Relaxed structures from a DFT study of N on O's site in amorphous In-Ga oxide (In:Ga = 1:5)

They can include metastable forms and reference structures, such as a clean host or a free molecule. Learned potentials proposed many of the starting structures, and made any amorphous part.

A periodic cell (Ga60In12NO107, charge +1), relaxed in r2SCAN:
180
Lattice="13.0567 0 0 0 13.0567 0 0 0 13.0567" pbc="T T T"
Ga 11.338 1.192 0.117
O 12.444 10.365 0.205
O 5.236 10.588 0.186
O 12.566 2.557 0.28
O 8.621 1.015 0.391
Ga 9.561 5.293 0.366
O 6.088 5.675 0.51
O 1.538 0.457 0.599
In 7.22 10.337 0.676
Ga 12.166 4.241 0.822
O 12.8 7.544 0.828
O 9.848 8.576 0.938
O 4.476 0.474 1.036
Ga 7.586 2.406 1.098
Ga 2.266 4.068 1.196
O 3.399 5.476 1.24
O 0.623 4.939 1.507
Ga 9.616 11.997 1.538
O 10.909 0.301 1.632
Ga 2.925 8.892 1.557
Ga 2.915 0.983 1.713
O 2.034 10.475 1.717
O 10.61 4.377 1.779
In 11.617 9.261 1.834
O 8.647 6.092 1.918
O 4.478 7.946 1.855
Ga 6.709 5.453 2.197
O 7.302 8.931 2.249
O 7.92 11.818 2.21
O 2.823 2.723 2.3
Ga 0.427 6.701 2.289
Ga 8.822 7.897 2.344
O 7.664 3.81 2.53
O 2.007 7.59 2.543
O 6.826 1.497 2.558
O 10.758 11.015 2.619
Ga 3.317 6.346 2.871
Ga 5.785 8.286 3.116
Ga 11.693 12.606 3.228
O 5.248 4.486 3.27
O 2.667 0.254 3.429
O 12.992 8.968 3.384
Ga 1.135 10.406 3.37
Ga 7.113 12.924 3.399
In 9.505 4.537 3.494
O 0.34 12.033 3.506
O 2.284 4.897 3.629
O 6.594 6.66 3.604
O 10.115 8.066 3.601
O 12.563 1.388 3.659
Ga 6.264 2.913 3.685
O 5.517 12.084 3.757
O 12.898 6.26 3.977
Ga 3.365 3.388 4.059
Ga 4.269 0.275 4.321
Ga 1.109 0.766 4.305
O 4.71 2.038 4.354
O 4.021 6.926 4.444
O 5.035 9.25 4.444
O 9.697 2.68 4.536
Ga 0.747 4.662 4.68
O 2.375 10.139 4.651
O 10.585 13.04 4.654
Ga 11.381 1.992 4.916
Ga 5.33 5.672 4.874
O 1.79 2.644 4.967
O 12.107 3.885 4.986
Ga 12.915 7.847 5.022
O 7.625 0.567 5.082
Ga 9.971 8.757 5.261
Ga 5.159 10.866 5.279
O 6.909 3.335 5.418
O 9.547 5.394 5.407
Ga 3.336 8.524 5.399
O 9.12 10.346 5.618
Ga 8.355 2.189 5.692
O 4.243 4.303 5.658
O 11.739 9.135 5.731
O 1.546 7.785 5.782
O 4.205 12.484 5.936
O 1.07 0.021 6.005
Ga 9.957 11.97 5.957
Ga 11.24 4.996 6.239
O 6.381 6.243 6.312
O 6.673 10.985 6.312
O 1.5 4.881 6.438
In 2.303 11.403 6.394
O 8.758 7.92 6.486
Ga 8.23 6.095 6.566
O 12.058 6.622 6.578
O 3.898 9.956 6.584
O 11.503 1.459 6.72
Ga 5.216 3.122 6.707
Ga 2.099 3.145 6.781
Ga 7.813 9.592 6.955
In 6.88 12.904 6.983
Ga 1.997 6.553 7.084
O 3.703 7.252 7.069
Ga 0.027 0.692 7.349
O 3.614 2.269 7.276
Ga 12.151 10.023 7.308
O 8.918 12.754 7.327
O 11.137 11.541 7.402
O 8.861 2.42 7.514
O 0.872 10.258 7.547
O 6.194 1.703 7.59
Ga 5.458 7.245 7.594
O 6.25 8.886 7.746
O 0.825 2.348 7.822
O 11.284 4.194 7.847
Ga 10.675 2.522 8.069
O 8.267 5.041 8.086
O 5.737 4.026 8.329
Ga 12.169 7.009 8.403
O 3.037 12.058 8.385
In 4.146 0.743 8.549
Ga 7.414 3.165 8.51
O 11.48 8.76 8.535
O 8.875 10.106 8.479
In 4.68 10.262 8.451
O 0.961 6.669 8.668
Ga 9.621 11.793 8.719
O 5.688 12.261 8.706
O 0.33 12.76 8.837
O 5.611 6.851 9.37
Ga 9.813 8.811 9.401
In 1.587 10.942 9.416
O 11.674 1.772 9.524
Ga 0.265 2.705 9.519
O 2.763 4.372 9.507
O 10.938 6.409 9.663
O 3.143 9.597 9.735
Ga 5.372 5.095 9.774
O 8.276 7.821 9.786
In 8.766 5.805 9.957
Ga 1.518 5.574 10.077
O 8.223 12.265 10.116
O 10.677 12.097 10.247
O 7.486 2.227 10.253
O 9.874 3.887 10.306
O 0.028 4.39 10.251
O 5.862 10.048 10.299
Ga 6.516 11.761 10.291
Ga 12.306 12.938 10.263
O 4.385 1.893 10.374
O 1.523 1.94 10.626
Ga 6.615 8.294 10.648
O 7.037 4.857 10.673
Ga 11.395 4.923 10.67
Ga 3.124 3.208 10.922
O 0.201 11.174 10.93
O 0.091 8.295 11.041
O 10.401 9.267 11.119
Ga 5.97 1.626 11.276
Ga 8.914 2.776 11.368
O 4.587 4.603 11.434
Ga 12.172 9.732 11.52
Ga 9.353 12.466 11.533
In 3.987 9.615 11.636
O 5.863 12.863 11.63
O 5.135 7.876 11.714
O 1.946 6.151 11.757
O 12.568 0.436 11.996
O 3.014 11.524 12.021
O 9.108 6.467 12.054
O 7.624 9.016 12.136
N 9.573 1.211 12.324
Ga 6.426 4.41 12.334
Ga 9.288 8.286 12.27
Ga 0.994 1.742 12.411
Ga 0.957 7.582 12.429
O 11.296 5.068 12.495
In 4.08 6.434 12.64
O 2.321 3.131 12.662
O 6.19 2.615 12.83
O 2.612 8.44 12.849
O 8.436 3.802 12.913
O 9.095 11.345 12.938
Ga 4.519 12.243 12.892
In 1.139 11.523 13.035

A periodic cell (Ga60In12NO107, charge +1), relaxed in HSE06:
180
Lattice="13.0567 0 0 0 13.0567 0 0 0 13.0567" pbc="T T T"
Ga 11.323 1.189 0.122
O 12.477 10.364 0.199
O 5.273 10.599 0.165
O 12.552 2.55 0.304
O 8.628 1.035 0.394
Ga 9.555 5.296 0.376
O 6.072 5.662 0.514
O 1.537 0.453 0.576
In 7.233 10.333 0.686
Ga 12.153 4.229 0.846
O 12.823 7.55 0.826
O 9.871 8.565 0.95
O 4.464 0.472 1.034
Ga 7.579 2.41 1.099
Ga 2.268 4.078 1.187
O 3.384 5.5 1.224
O 0.618 4.933 1.505
Ga 9.619 11.991 1.539
O 10.903 0.296 1.635
Ga 2.918 8.885 1.559
Ga 2.905 0.995 1.695
O 2.035 10.467 1.728
O 10.603 4.397 1.8
In 11.64 9.267 1.815
O 8.633 6.097 1.918
O 4.472 7.96 1.877
Ga 6.702 5.459 2.199
O 7.928 11.817 2.215
O 2.822 2.731 2.282
Ga 0.436 6.69 2.28
Ga 8.829 7.899 2.349
O 7.306 8.931 2.252
O 7.657 3.815 2.532
O 2.004 7.587 2.543
O 6.84 1.503 2.565
O 10.775 11.009 2.596
Ga 3.32 6.354 2.867
Ga 5.786 8.297 3.123
Ga 11.688 12.599 3.235
O 5.252 4.489 3.269
O 2.658 0.266 3.408
O 12.986 8.981 3.382
Ga 1.137 10.409 3.378
Ga 7.119 12.925 3.398
In 9.482 4.528 3.495
O 0.335 12.03 3.517
O 2.29 4.894 3.62
O 6.574 6.664 3.6
O 10.093 8.054 3.624
O 12.561 1.376 3.666
Ga 6.252 2.913 3.684
O 5.527 12.088 3.758
O 12.912 6.267 3.973
Ga 3.36 3.38 4.051
Ga 4.26 0.266 4.294
Ga 1.106 0.75 4.301
O 4.699 2.028 4.324
O 4.01 6.926 4.449
O 9.706 2.682 4.543
O 5.028 9.255 4.451
Ga 0.758 4.673 4.682
O 2.362 10.137 4.668
O 10.586 13.015 4.662
Ga 11.394 2.007 4.912
Ga 5.318 5.675 4.872
O 1.797 2.642 4.965
O 12.121 3.892 4.981
Ga 12.918 7.854 5.01
O 7.637 0.552 5.084
Ga 9.963 8.744 5.277
Ga 5.154 10.869 5.282
O 6.904 3.307 5.415
O 9.532 5.383 5.399
Ga 3.333 8.528 5.409
O 4.257 4.285 5.647
O 9.115 10.332 5.635
Ga 8.358 2.175 5.683
O 11.735 9.118 5.74
O 1.539 7.79 5.79
O 4.179 12.467 5.899
O 1.077 0.022 6.005
Ga 9.956 11.954 5.966
Ga 11.233 4.995 6.22
O 6.375 6.234 6.313
O 6.665 10.985 6.32
O 1.523 4.883 6.428
In 2.302 11.404 6.399
O 8.749 7.909 6.497
Ga 8.223 6.087 6.57
O 12.052 6.609 6.574
O 3.894 9.961 6.595
O 11.523 1.462 6.705
Ga 5.226 3.116 6.708
Ga 2.111 3.143 6.771
Ga 7.809 9.588 6.964
In 6.892 12.896 6.984
Ga 1.992 6.558 7.083
O 3.697 7.255 7.069
Ga 0.047 0.708 7.346
O 3.624 2.271 7.278
Ga 12.149 10.008 7.314
O 8.917 12.738 7.334
O 11.121 11.512 7.412
O 8.865 2.41 7.503
O 6.196 1.683 7.582
Ga 5.453 7.244 7.591
O 0.863 10.28 7.559
O 6.24 8.884 7.739
O 0.836 2.361 7.821
O 11.263 4.191 7.822
Ga 10.684 2.516 8.045
O 8.266 5.039 8.094
O 5.755 4.003 8.334
Ga 12.157 6.988 8.394
In 4.687 10.259 8.45
O 3.024 12.09 8.373
In 4.153 0.747 8.543
Ga 7.43 3.155 8.503
O 11.472 8.739 8.53
O 8.874 10.094 8.491
O 0.95 6.655 8.662
Ga 9.617 11.78 8.725
O 5.679 12.252 8.7
O 0.317 12.775 8.834
O 5.613 6.839 9.36
Ga 9.818 8.806 9.412
In 1.589 10.973 9.409
O 11.678 1.786 9.5
Ga 0.266 2.718 9.513
O 2.726 4.351 9.516
O 10.938 6.396 9.667
O 3.156 9.653 9.745
Ga 5.41 5.09 9.769
O 8.284 7.816 9.81
In 8.773 5.804 9.959
Ga 1.505 5.57 10.076
O 8.217 12.254 10.123
O 10.666 12.12 10.248
O 7.484 2.237 10.254
O 9.87 3.898 10.332
O 0.012 4.396 10.253
O 5.875 10.046 10.299
Ga 6.508 11.764 10.286
Ga 12.296 12.956 10.257
O 4.377 1.892 10.366
O 1.502 1.946 10.633
O 7.054 4.865 10.69
Ga 11.388 4.927 10.696
Ga 6.631 8.305 10.674
Ga 3.109 3.198 10.916
O 0.213 11.193 10.927
O 0.104 8.311 11.046
O 10.418 9.263 11.125
Ga 5.963 1.635 11.264
Ga 8.904 2.786 11.378
O 4.595 4.604 11.414
Ga 12.191 9.746 11.514
Ga 9.344 12.48 11.533
In 3.998 9.617 11.638
O 5.851 12.875 11.611
O 1.957 6.172 11.739
O 5.131 7.874 11.705
O 12.542 0.466 11.982
O 9.134 6.469 12.058
O 3.03 11.508 12.051
O 7.64 9.004 12.162
N 9.553 1.219 12.34
Ga 6.424 4.411 12.337
Ga 9.308 8.283 12.28
Ga 0.973 1.748 12.411
Ga 0.972 7.597 12.424
O 11.293 5.054 12.517
In 4.079 6.42 12.613
O 2.309 3.136 12.656
O 6.199 2.615 12.817
O 2.622 8.453 12.848
O 8.431 3.806 12.925
O 9.087 11.361 12.94
Ga 4.537 12.244 12.895
In 1.166 11.513 13.043

A periodic cell (Ga60In12O108), relaxed in r2SCAN:
180
Lattice="13.0567 0 0 0 13.0567 0 0 0 13.0567" pbc="T T T"
Ga 11.477 1.117 0.109
O 12.422 10.32 0.223
O 5.216 10.581 0.174
O 12.666 2.498 0.323
Ga 9.54 5.19 0.427
O 1.64 0.447 0.638
O 6.081 5.705 0.577
In 7.212 10.363 0.646
Ga 7.34 2.104 0.845
Ga 12.166 4.161 0.87
O 12.785 7.49 0.888
O 9.83 8.654 0.96
O 4.545 0.419 1.052
Ga 2.287 4.05 1.206
O 3.384 5.483 1.268
O 0.625 4.885 1.539
Ga 9.671 11.873 1.537
O 10.803 0.335 1.605
Ga 2.873 8.886 1.58
Ga 3.002 0.981 1.75
O 1.99 10.468 1.727
O 10.63 4.359 1.856
O 8.669 6.125 1.919
O 4.441 7.949 1.869
In 11.646 9.207 1.868
Ga 6.757 5.499 2.245
O 7.293 8.968 2.244
O 7.96 11.854 2.203
O 2.87 2.724 2.316
Ga 0.439 6.626 2.331
Ga 8.816 7.926 2.349
O 6.964 1.547 2.538
O 1.989 7.57 2.58
O 10.836 11.015 2.638
O 7.663 3.963 2.797
Ga 3.333 6.351 2.903
Ga 5.77 8.322 3.098
Ga 11.683 12.657 3.247
O 5.178 4.511 3.337
O 12.994 8.989 3.442
Ga 1.115 10.444 3.39
Ga 7.166 12.948 3.41
O 2.701 0.264 3.462
O 0.345 12.088 3.476
In 9.525 4.543 3.574
O 6.562 6.715 3.627
O 10.11 8.093 3.615
O 12.56 1.412 3.682
Ga 6.334 2.979 3.718
O 2.292 4.902 3.66
O 5.562 12.121 3.747
O 12.909 6.251 4.033
Ga 3.437 3.422 4.061
Ga 4.311 0.296 4.339
Ga 1.131 0.793 4.318
O 4.782 2.046 4.302
O 4.972 9.295 4.39
O 4 6.938 4.497
O 9.731 2.687 4.615
Ga 0.785 4.647 4.739
O 2.332 10.158 4.686
O 10.605 13.032 4.705
Ga 5.315 5.687 4.917
Ga 11.41 2.006 4.982
O 1.842 2.647 4.984
O 7.638 0.597 5.09
O 12.145 3.881 5.058
Ga 12.939 7.852 5.062
Ga 9.993 8.75 5.295
Ga 5.171 10.875 5.266
Ga 3.315 8.543 5.408
O 6.907 3.322 5.511
O 9.593 5.415 5.478
O 4.25 4.292 5.726
O 9.17 10.348 5.659
Ga 8.379 2.197 5.752
O 1.559 7.785 5.836
O 11.754 9.12 5.786
O 4.228 12.468 5.926
O 1.059 0.02 6.013
Ga 10.001 11.97 6.035
O 6.721 10.984 6.233
Ga 11.277 4.998 6.31
O 6.404 6.241 6.333
In 2.314 11.425 6.423
O 1.537 4.874 6.487
O 8.771 7.929 6.519
Ga 8.255 6.099 6.623
O 3.901 9.958 6.581
O 12.093 6.619 6.651
O 11.536 1.45 6.769
Ga 2.183 3.142 6.804
Ga 5.267 3.118 6.759
Ga 7.83 9.615 6.962
In 6.885 12.891 6.974
Ga 2.014 6.551 7.14
O 3.716 7.255 7.126
O 3.676 2.221 7.29
Ga 0.065 0.691 7.401
Ga 12.153 10.015 7.37
O 8.918 12.746 7.367
O 11.138 11.529 7.489
O 6.244 1.687 7.646
O 8.912 2.425 7.554
Ga 5.481 7.255 7.602
O 0.876 10.274 7.577
O 6.251 8.905 7.71
O 0.896 2.336 7.833
O 11.319 4.187 7.912
Ga 10.719 2.513 8.132
O 8.289 5.051 8.139
O 5.782 4.042 8.363
O 3.036 12.095 8.407
Ga 12.178 6.996 8.486
O 8.834 10.134 8.532
In 4.656 10.227 8.456
Ga 7.455 3.151 8.553
O 11.459 8.743 8.584
O 5.691 12.182 8.634
In 4.208 0.751 8.655
O 0.976 6.655 8.726
Ga 9.571 11.831 8.829
O 0.319 12.766 8.903
O 5.655 6.882 9.382
Ga 9.78 8.831 9.431
In 1.579 10.991 9.447
O 11.772 1.771 9.538
Ga 0.379 2.673 9.547
O 2.715 4.31 9.508
O 10.976 6.346 9.739
O 3.116 9.605 9.744
Ga 5.445 5.123 9.798
O 8.291 7.787 9.826
In 8.808 5.772 10.026
Ga 1.515 5.531 10.121
O 7.524 2.284 10.249
O 8.138 12.338 10.15
O 0.052 4.328 10.318
O 5.854 9.991 10.29
Ga 6.47 11.714 10.26
O 10.57 12.175 10.349
Ga 12.224 12.938 10.301
O 4.519 1.964 10.386
O 9.843 3.852 10.375
O 1.629 1.888 10.647
Ga 11.401 4.819 10.703
Ga 6.609 8.256 10.666
O 7.043 4.92 10.78
Ga 3.217 3.207 10.933
O 0.128 11.096 10.903
O 0.026 8.213 11.089
O 10.371 9.222 11.154
Ga 6.11 1.532 11.37
O 4.553 4.699 11.416
O 5.543 12.785 11.428
Ga 8.926 2.67 11.461
Ga 12.136 9.684 11.533
In 3.961 9.596 11.643
O 5.112 7.868 11.73
Ga 9.111 12.774 11.659
O 1.925 6.119 11.801
O 10.138 1.317 11.929
O 2.928 11.468 12.04
O 12.746 0.307 12.054
O 9.127 6.407 12.131
O 7.612 8.972 12.166
Ga 9.276 8.233 12.307
Ga 1.111 1.712 12.43
Ga 6.327 4.439 12.384
O 7.723 0.954 12.495
O 11.267 4.933 12.537
Ga 0.924 7.542 12.467
O 2.387 3.133 12.669
In 4.038 6.463 12.678
O 5.892 2.716 12.866
O 2.583 8.411 12.871
O 9.063 11.427 12.921
Ga 4.442 12.217 12.864
In 1.059 11.55 13.027
O 8.41 3.618 13.052

A periodic cell (Ga60In12NO107, net moment 1 μB), relaxed in r2SCAN:
180
Lattice="13.0567 0 0 0 13.0567 0 0 0 13.0567" pbc="T T T"
Ga 11.428 1.091 0.093
O 5.17 10.643 0.065
O 12.49 10.252 0.19
O 12.647 2.464 0.326
Ga 9.614 5.288 0.383
In 1.038 11.57 0.403
O 1.801 0.489 0.6
O 6.067 5.568 0.584
In 7.15 10.379 0.608
Ga 6.318 1.323 0.821
Ga 12.201 4.161 0.843
O 4.603 0.438 0.916
O 12.841 7.428 0.92
O 9.855 8.643 0.936
Ga 2.334 4.032 1.199
O 3.357 5.509 1.233
Ga 2.978 8.762 1.54
O 10.803 0.285 1.61
O 0.664 4.822 1.569
Ga 9.6 11.873 1.565
Ga 3.057 1.043 1.787
O 10.676 4.444 1.827
O 8.656 6.169 1.842
O 4.542 7.849 1.847
O 2.259 10.389 1.771
In 11.65 9.206 1.86
Ga 6.821 5.525 2.247
O 7.309 9.03 2.239
O 7.858 11.972 2.16
O 3.046 2.772 2.333
Ga 8.824 7.953 2.33
Ga 0.516 6.582 2.366
O 6.694 1.531 2.581
O 2.057 7.562 2.63
O 0.297 11.851 2.605
O 10.719 10.956 2.659
O 7.69 4.014 2.903
Ga 3.425 6.336 2.899
Ga 5.8 8.345 3.102
Ga 11.756 12.58 3.142
Ga 1.161 10.377 3.293
O 5.183 4.569 3.367
O 13.012 8.951 3.413
O 2.684 0.329 3.491
Ga 7.127 12.97 3.476
In 9.592 4.492 3.556
O 6.626 6.758 3.628
O 10.118 8.079 3.601
O 12.661 1.287 3.683
Ga 6.33 3.038 3.737
O 2.349 4.96 3.685
O 5.483 12.201 3.769
O 12.97 6.212 4.064
Ga 3.48 3.533 4.183
O 4.877 9.401 4.246
Ga 4.284 0.385 4.437
Ga 1.272 1.15 4.435
O 4.776 2.128 4.483
O 4.065 6.998 4.505
O 9.777 2.623 4.585
O 2.248 10.254 4.702
O 10.77 12.959 4.691
Ga 0.865 4.575 4.806
Ga 5.378 5.749 4.936
Ga 11.441 1.898 4.955
O 1.848 2.811 4.984
O 12.183 3.822 5.036
O 7.697 0.606 5.088
Ga 12.951 7.832 5.05
Ga 5.144 10.91 5.242
Ga 3.306 8.605 5.323
Ga 10.034 8.767 5.271
O 6.934 3.329 5.535
O 9.625 5.377 5.46
O 9.215 10.364 5.646
Ga 8.41 2.22 5.738
O 4.317 4.403 5.789
O 1.586 7.853 5.814
O 11.794 9.144 5.766
O 1.032 0.06 5.939
Ga 10.059 11.971 6.037
O 4.214 12.525 5.994
O 6.76 10.988 6.093
Ga 11.324 4.97 6.26
O 6.47 6.287 6.336
In 2.284 11.465 6.434
O 8.813 7.943 6.498
O 3.9 9.989 6.51
O 1.589 4.96 6.553
Ga 8.315 6.111 6.603
O 12.098 6.622 6.601
Ga 5.269 3.103 6.729
O 11.533 1.44 6.778
Ga 7.845 9.631 6.915
In 6.909 12.864 6.946
Ga 2.044 6.664 7.142
O 3.747 7.323 7.18
O 3.629 2.282 7.282
O 8.936 12.758 7.339
Ga 0.099 0.74 7.381
Ga 2.265 3.479 7.444
Ga 12.165 10.034 7.371
O 8.907 2.431 7.542
O 11.155 11.547 7.518
O 6.199 1.638 7.622
Ga 5.523 7.263 7.601
O 6.251 8.938 7.649
O 0.877 10.333 7.588
O 0.827 2.411 7.871
O 11.328 4.196 7.876
Ga 10.711 2.532 8.126
O 8.302 5.07 8.131
O 5.809 4.039 8.346
Ga 12.157 7.018 8.428
In 4.599 10.159 8.421
O 3.012 12.089 8.405
In 4.232 0.716 8.535
Ga 7.488 3.206 8.522
O 11.446 8.754 8.542
O 8.83 10.151 8.493
O 5.68 12.09 8.521
O 0.958 6.721 8.698
Ga 9.532 11.85 8.826
O 0.349 12.902 8.936
O 2.554 4.236 9.252
O 5.71 6.876 9.374
Ga 9.778 8.851 9.4
In 1.559 11.04 9.485
O 11.633 1.787 9.611
Ga 0.243 2.614 9.597
O 10.958 6.4 9.686
O 3.056 9.6 9.731
Ga 5.486 5.108 9.804
O 8.272 7.83 9.787
Ga 1.455 5.531 10.038
In 8.782 5.826 10.016
O 8.026 12.28 10.138
O 4.482 2.024 10.216
O 7.55 2.315 10.235
Ga 6.353 11.678 10.204
O 9.862 3.928 10.282
O 0.016 4.332 10.277
O 5.773 9.947 10.267
O 10.453 12.285 10.349
Ga 12.197 12.805 10.312
O 1.594 1.936 10.648
O 12.933 11.031 10.635
Ga 11.398 4.904 10.673
Ga 6.586 8.246 10.658
O 7.022 4.947 10.826
Ga 3.171 3.203 10.854
O 0.014 8.136 11.104
O 10.364 9.265 11.12
Ga 6.056 1.552 11.171
O 4.351 4.695 11.197
O 5.249 12.809 11.166
Ga 8.98 2.792 11.403
Ga 12.156 9.63 11.508
In 3.88 9.521 11.628
O 1.914 6.045 11.716
O 5.101 7.834 11.735
Ga 8.934 12.712 11.681
O 12.736 0.272 12.072
N 9.892 1.282 12.066
O 9.2 6.487 12.069
O 2.735 11.398 12.074
O 7.579 8.973 12.153
Ga 9.273 8.305 12.281
Ga 1.098 1.704 12.43
O 7.325 0.625 12.502
Ga 6.714 4.319 12.521
O 11.33 4.971 12.508
Ga 0.928 7.45 12.466
In 4.108 6.31 12.594
O 5.81 2.699 12.707
O 2.4 3.113 12.663
Ga 4.298 12.205 12.67
O 8.498 3.824 12.896
O 2.594 8.299 12.857
O 9.008 11.363 12.95

A periodic cell (Ga60In12NO107, net moment 1 μB), relaxed in HSE06:
180
Lattice="13.0567 0 0 0 13.0567 0 0 0 13.0567" pbc="T T T"
Ga 11.429 1.091 0.099
O 5.204 10.653 0.058
O 12.533 10.266 0.189
O 12.64 2.463 0.35
Ga 9.607 5.293 0.403
In 1.087 11.557 0.445
O 1.787 0.493 0.594
O 6.062 5.556 0.585
In 7.16 10.376 0.619
Ga 6.32 1.338 0.807
O 4.604 0.457 0.905
Ga 12.189 4.155 0.871
O 12.864 7.438 0.925
O 9.872 8.648 0.945
Ga 2.33 4.049 1.187
O 3.344 5.53 1.219
Ga 2.98 8.748 1.547
O 10.805 0.28 1.609
O 0.658 4.828 1.57
Ga 9.604 11.874 1.556
Ga 3.053 1.068 1.76
O 8.633 6.184 1.83
In 11.669 9.215 1.84
O 2.266 10.37 1.804
O 10.668 4.466 1.857
O 4.541 7.841 1.86
O 7.309 9.029 2.241
O 7.872 11.964 2.161
O 3.043 2.789 2.309
Ga 6.815 5.53 2.252
Ga 8.828 7.958 2.328
Ga 0.522 6.584 2.373
O 6.716 1.539 2.563
O 2.062 7.558 2.64
O 10.732 10.953 2.632
O 0.299 11.834 2.622
O 7.688 4.027 2.921
Ga 3.433 6.334 2.904
Ga 5.8 8.348 3.102
Ga 11.756 12.571 3.139
Ga 1.149 10.354 3.305
O 5.192 4.576 3.36
O 12.998 8.937 3.412
O 2.681 0.344 3.455
Ga 7.137 12.977 3.461
In 9.583 4.457 3.577
O 6.611 6.762 3.632
O 10.098 8.078 3.611
O 12.655 1.275 3.682
Ga 6.324 3.037 3.736
O 2.362 4.96 3.685
O 5.503 12.204 3.758
O 12.984 6.207 4.07
Ga 3.482 3.526 4.179
O 4.848 9.407 4.218
Ga 4.28 0.37 4.396
Ga 1.273 1.145 4.417
O 4.765 2.112 4.429
O 4.061 6.998 4.522
O 9.775 2.612 4.615
O 2.223 10.231 4.717
O 10.778 12.942 4.691
Ga 0.875 4.565 4.805
O 1.84 2.809 4.944
Ga 5.376 5.745 4.94
Ga 11.442 1.888 4.951
O 12.187 3.82 5.036
O 7.723 0.571 5.08
Ga 12.95 7.818 5.061
Ga 5.125 10.899 5.223
Ga 3.286 8.608 5.308
Ga 10.027 8.778 5.266
O 6.929 3.279 5.532
O 9.621 5.37 5.459
O 9.203 10.366 5.648
Ga 8.398 2.184 5.753
O 4.353 4.375 5.776
O 1.585 7.846 5.83
O 11.787 9.127 5.772
O 1.044 0.071 5.929
O 4.165 12.472 5.922
Ga 10.046 11.97 6.035
O 6.738 10.953 6.082
Ga 11.325 4.965 6.253
O 6.478 6.266 6.344
In 2.277 11.458 6.424
O 1.604 4.956 6.548
O 8.808 7.95 6.489
O 3.892 9.96 6.513
Ga 8.324 6.13 6.591
O 12.094 6.612 6.609
Ga 5.282 3.073 6.743
O 11.544 1.432 6.767
Ga 7.837 9.619 6.917
In 6.894 12.816 6.926
Ga 2.045 6.657 7.153
O 3.75 7.277 7.232
O 3.606 2.318 7.299
O 8.918 12.761 7.331
Ga 0.122 0.757 7.37
Ga 12.149 10.03 7.37
O 6.062 1.511 7.533
Ga 2.253 3.496 7.481
O 11.126 11.53 7.514
O 8.891 2.442 7.556
Ga 5.526 7.241 7.613
O 0.856 10.355 7.579
O 6.25 8.916 7.653
O 0.809 2.431 7.878
O 11.296 4.189 7.862
Ga 10.722 2.515 8.102
O 8.344 5.14 8.162
O 5.88 3.989 8.355
Ga 12.15 7.011 8.432
In 4.607 10.129 8.411
O 2.979 12.137 8.367
In 4.233 0.72 8.502
O 11.434 8.745 8.539
O 8.824 10.155 8.489
O 5.66 12.033 8.51
Ga 7.622 3.365 8.587
O 0.948 6.706 8.701
Ga 9.515 11.859 8.819
O 0.326 12.922 8.928
O 2.542 4.239 9.275
O 5.746 6.848 9.379
Ga 9.783 8.883 9.415
In 1.55 11.076 9.451
O 11.618 1.805 9.604
Ga 0.23 2.612 9.605
O 10.975 6.389 9.706
O 3.066 9.673 9.74
Ga 5.51 5.087 9.8
O 8.287 7.858 9.825
Ga 1.443 5.532 10.052
In 8.808 5.875 10.063
O 8.013 12.271 10.136
O 4.476 2.007 10.21
O 7.569 2.337 10.23
Ga 6.341 11.669 10.19
O 9.839 3.95 10.302
O 0.009 4.332 10.287
O 5.776 9.934 10.273
O 10.437 12.307 10.334
Ga 12.183 12.815 10.307
O 12.939 11.049 10.616
O 1.581 1.945 10.654
Ga 11.395 4.893 10.694
Ga 6.586 8.252 10.681
O 7.051 4.938 10.82
Ga 3.172 3.191 10.852
Ga 6.064 1.561 11.149
O 0.026 8.157 11.117
O 10.384 9.278 11.132
O 4.364 4.689 11.182
O 5.267 12.812 11.163
Ga 8.976 2.802 11.422
Ga 12.181 9.655 11.507
In 3.882 9.533 11.631
O 1.922 6.067 11.713
O 5.08 7.832 11.723
Ga 8.918 12.72 11.673
O 12.716 0.307 12.049
N 9.887 1.287 12.077
O 9.228 6.505 12.091
O 2.765 11.394 12.126
O 7.582 8.96 12.182
Ga 9.287 8.324 12.29
Ga 1.082 1.709 12.429
O 7.328 0.651 12.489
Ga 6.718 4.322 12.519
O 11.314 4.94 12.528
Ga 0.943 7.469 12.47
In 4.112 6.296 12.577
O 5.82 2.705 12.687
O 2.389 3.119 12.655
Ga 4.332 12.21 12.671
O 8.495 3.833 12.911
O 2.597 8.325 12.861
O 8.995 11.377 12.947
